Relaxed crystal structures

CaMgIn (P-62m), relaxed in PBE:
{"group": "P-62m", "cell": {"a": 8.085, "c": 4.423}, "sites": [["Ca", "3f", 0.5876, 0, 0], ["Mg", "3g", 0.2483, 0, 0.5], ["In", "2d", "1/3", "2/3", 0.5], ["In", "1a", 0, 0, 0]]}

Ca2Mg3In (P63/mmc), relaxed in r2SCAN:
{"group": "P6_3/mmc", "cell": {"a": 6.166, "c": 9.846}, "sites": [["Ca", "4f", "1/3", "2/3", 0.0593], ["In", "2a", 0, 0, 0], ["Mg", "6h", 0.8316, 0.6632, 0.25]]}

Ca4Mg3In (Im-3m), relaxed in r2SCAN:
{"group": "Im-3m", "cell": {"a": 7.839}, "sites": [["In", "2a", 0, 0, 0], ["Mg", "6b", 0, 0.5, 0.5], ["Ca", "8c", 0.25, 0.25, 0.25]]}

Ca5Mg4In (P4/m), relaxed in r2SCAN:
{"group": "P4/m", "cell": {"a": 8.826, "c": 3.923}, "sites": [["In", "1a", 0, 0, 0], ["Mg", "4j", 0.408, 0.1969, 0], ["Ca", "4k", 0.0987, 0.2889, 0.5], ["Ca", "1d", 0.5, 0.5, 0.5]]}

NaCa4Mg4In (P4/m), relaxed in r2SCAN:
{"group": "P4/m", "cell": {"a": 8.802, "c": 3.876}, "sites": [["In", "1a", 0, 0, 0], ["Mg", "4j", 0.4074, 0.2176, 0], ["Ca", "4k", 0.0861, 0.293, 0.5], ["Na", "1d", 0.5, 0.5, 0.5]]}

Ca5Mg4In (P4/mmm), relaxed in r2SCAN:
{"group": "P4/mmm", "cell": {"a": 3.93, "c": 19.823}, "sites": [["In", "1a", 0, 0, 0], ["Ca", "2h", 0.5, 0.5, 0.0938], ["Mg", "2g", 0, 0, 0.1957], ["Ca", "2h", 0.5, 0.5, 0.2966], ["Mg", "2g", 0, 0, 0.3986], ["Ca", "1d", 0.5, 0.5, 0.5]]}

BaCa4Mg4In (P4/m), relaxed in PBE:
{"group": "P4/m", "cell": {"a": 9.148, "c": 3.883}, "sites": [["In", "1a", 0, 0, 0], ["Mg", "4j", 0.4123, 0.1619, 0], ["Ca", "4k", 0.1159, 0.2745, 0.5], ["Ba", "1d", 0.5, 0.5, 0.5]]}

Sr2Ca3Mg4In (R-3m), relaxed in PBE:
{"group": "R-3m", "cell": {"a": 5.677, "c": 35.046}, "sites": [["In", "3a", 0, 0, 0], ["Sr", "6c", 0, 0, 0.0986], ["Mg", "6c", 0, 0, 0.1999], ["Ca", "6c", 0, 0, 0.3027], ["Mg", "6c", 0, 0, 0.4], ["Ca", "3b", 0, 0, 0.5]]}

Ca4LaMg4In (P4/m), relaxed in PBE:
{"group": "P4/m", "cell": {"a": 8.877, "c": 3.895}, "sites": [["In", "1a", 0, 0, 0], ["Mg", "4j", 0.4073, 0.1941, 0], ["Ca", "4k", 0.1024, 0.2877, 0.5], ["La", "1d", 0.5, 0.5, 0.5]]}

Ca4LaMg4In (P4/mmm), relaxed in PBE:
{"group": "P4/mmm", "cell": {"a": 3.935, "c": 19.843}, "sites": [["In", "1a", 0, 0, 0], ["Ca", "2h", 0.5, 0.5, 0.0953], ["Mg", "2g", 0, 0, 0.1965], ["Ca", "2h", 0.5, 0.5, 0.2971], ["Mg", "2g", 0, 0, 0.3978], ["La", "1d", 0.5, 0.5, 0.5]]}

Ca4LaMg4In (P4/m), relaxed in r2SCAN:
{"group": "P4/m", "cell": {"a": 8.879, "c": 3.894}, "sites": [["In", "1a", 0, 0, 0], ["Mg", "4j", 0.409, 0.1914, 0], ["Ca", "4k", 0.1035, 0.2852, 0.5], ["La", "1d", 0.5, 0.5, 0.5]]}

SrCa4Mg4In (P4/m), relaxed in r2SCAN:
{"group": "P4/m", "cell": {"a": 8.978, "c": 3.927}, "sites": [["In", "1a", 0, 0, 0], ["Mg", "4j", 0.4112, 0.1741, 0], ["Ca", "4k", 0.1096, 0.2799, 0.5], ["Sr", "1d", 0.5, 0.5, 0.5]]}

Ca5Mg4In (R-3m), relaxed in r2SCAN:
{"group": "R-3m", "cell": {"a": 5.557, "c": 34.115}, "sites": [["In", "3a", 0, 0, 0], ["Ca", "6c", 0, 0, 0.0979], ["Mg", "6c", 0, 0, 0.1998], ["Ca", "6c", 0, 0, 0.3018], ["Mg", "6c", 0, 0, 0.4016], ["Ca", "3b", 0, 0, 0.5]]}
